Relaxed surfaces of Ge4S7Sn4Se (P21)

Miller indices refer to the conventional cell with roughly a = 15.5 Å, b = 4.4 Å, c = 10.9 Å, beta = 90.0°. A slab's termination, or an adsorbate's site, needn't be the most stable one. Unless it was free, the lattice is the bulk crystal's, which may come from another functional.

A (012) slab (24 Ge, 42 S, 6 Se and 24 Sn atoms), relaxed in r2SCAN+rVV10 with the first 32 atoms held:
96
Lattice="14.0483 0 0 0.0004 15.2384 0 0 0 23.2906" pbc="T T F"
S 0.883 0.933 10.598
Se 0.97 4.755 10.608
S 0.895 8.58 10.591
S 0.901 12.401 10.588
Se 11.781 10.484 10.835
S 11.813 2.838 10.899
S 11.812 6.659 10.905
S 11.807 14.306 10.918
Ge 4.191 0.955 11.317
Ge 7.643 2.849 11.264
Ge 4.191 4.755 11.315
Ge 7.638 6.671 11.257
Ge 4.187 8.568 11.307
Ge 7.63 10.483 11.255
Ge 4.179 12.39 11.304
Ge 7.628 14.284 11.255
Sn 10.385 0.96 12.021
Sn 10.381 4.745 11.956
Sn 10.349 8.508 12.052
Sn 10.35 12.453 12.055
Sn 0.043 2.785 12.244
Sn 0.046 6.73 12.245
Sn 0.135 10.494 12.195
Sn 0.071 14.279 12.203
S 6.424 0.949 12.273
S 6.433 4.759 12.269
S 6.42 8.574 12.255
S 6.411 12.386 12.258
S 3.437 2.853 12.702
S 3.438 6.665 12.693
S 3.422 10.48 12.682
S 3.42 14.29 12.692
Se 3.996 4.758 7.094
Se 0.759 10.479 7.189
S 3.991 0.916 7.257
S 0.764 2.827 7.314
S 0.756 6.671 7.318
S 3.998 8.603 7.262
S 3.978 12.389 7.285
S 0.763 14.306 7.354
Ge 6.31 0.95 7.868
Ge 6.43 4.756 7.895
Ge 6.321 8.569 7.868
Ge 6.308 12.391 7.871
Sn 13.465 0.957 8.45
Sn 13.47 4.748 8.379
Sn 13.44 8.535 8.452
Ge 10.59 10.485 8.533
Sn 13.443 12.426 8.453
Ge 10.704 2.832 8.641
Ge 10.702 6.692 8.642
Sn 2.99 2.829 8.727
Sn 2.987 6.689 8.726
Ge 10.693 14.278 8.654
Sn 3.008 10.481 8.769
Sn 2.985 14.287 8.775
S 9.295 0.949 9.203
S 9.32 4.756 9.201
S 9.26 8.559 9.168
S 9.253 12.402 9.167
S 6.064 2.865 9.447
S 6.062 6.65 9.441
S 6.052 10.477 9.442
S 6.044 14.293 9.448
S 12.266 12.389 13.941
S 12.249 0.928 13.98
Se 12.26 4.76 14.028
S 12.26 8.59 13.961
S 9.009 2.849 14.363
S 8.988 6.652 14.375
Se 9.07 10.481 14.376
S 8.987 14.309 14.379
Ge 1.306 0.949 14.709
Ge 4.67 2.856 14.739
Ge 1.293 4.757 14.716
Ge 4.67 6.654 14.729
Ge 1.322 8.575 14.695
Ge 4.675 10.481 14.715
Ge 1.318 12.384 14.684
Ge 4.666 14.293 14.722
Sn 7.4 0.978 14.931
Sn 7.408 4.739 14.919
Sn 7.354 8.501 14.924
Sn 7.353 12.452 14.928
S 3.517 0.945 15.733
S 3.518 4.759 15.739
S 3.531 8.575 15.716
Sn 12.007 10.5 15.707
S 3.523 12.385 15.717
Sn 11.996 14.257 15.715
Sn 12.007 2.748 15.81
Sn 12.021 6.781 15.804
S 0.612 10.485 16.039
S 0.601 2.834 16.093
S 0.61 6.692 16.083
S 0.587 14.272 16.056
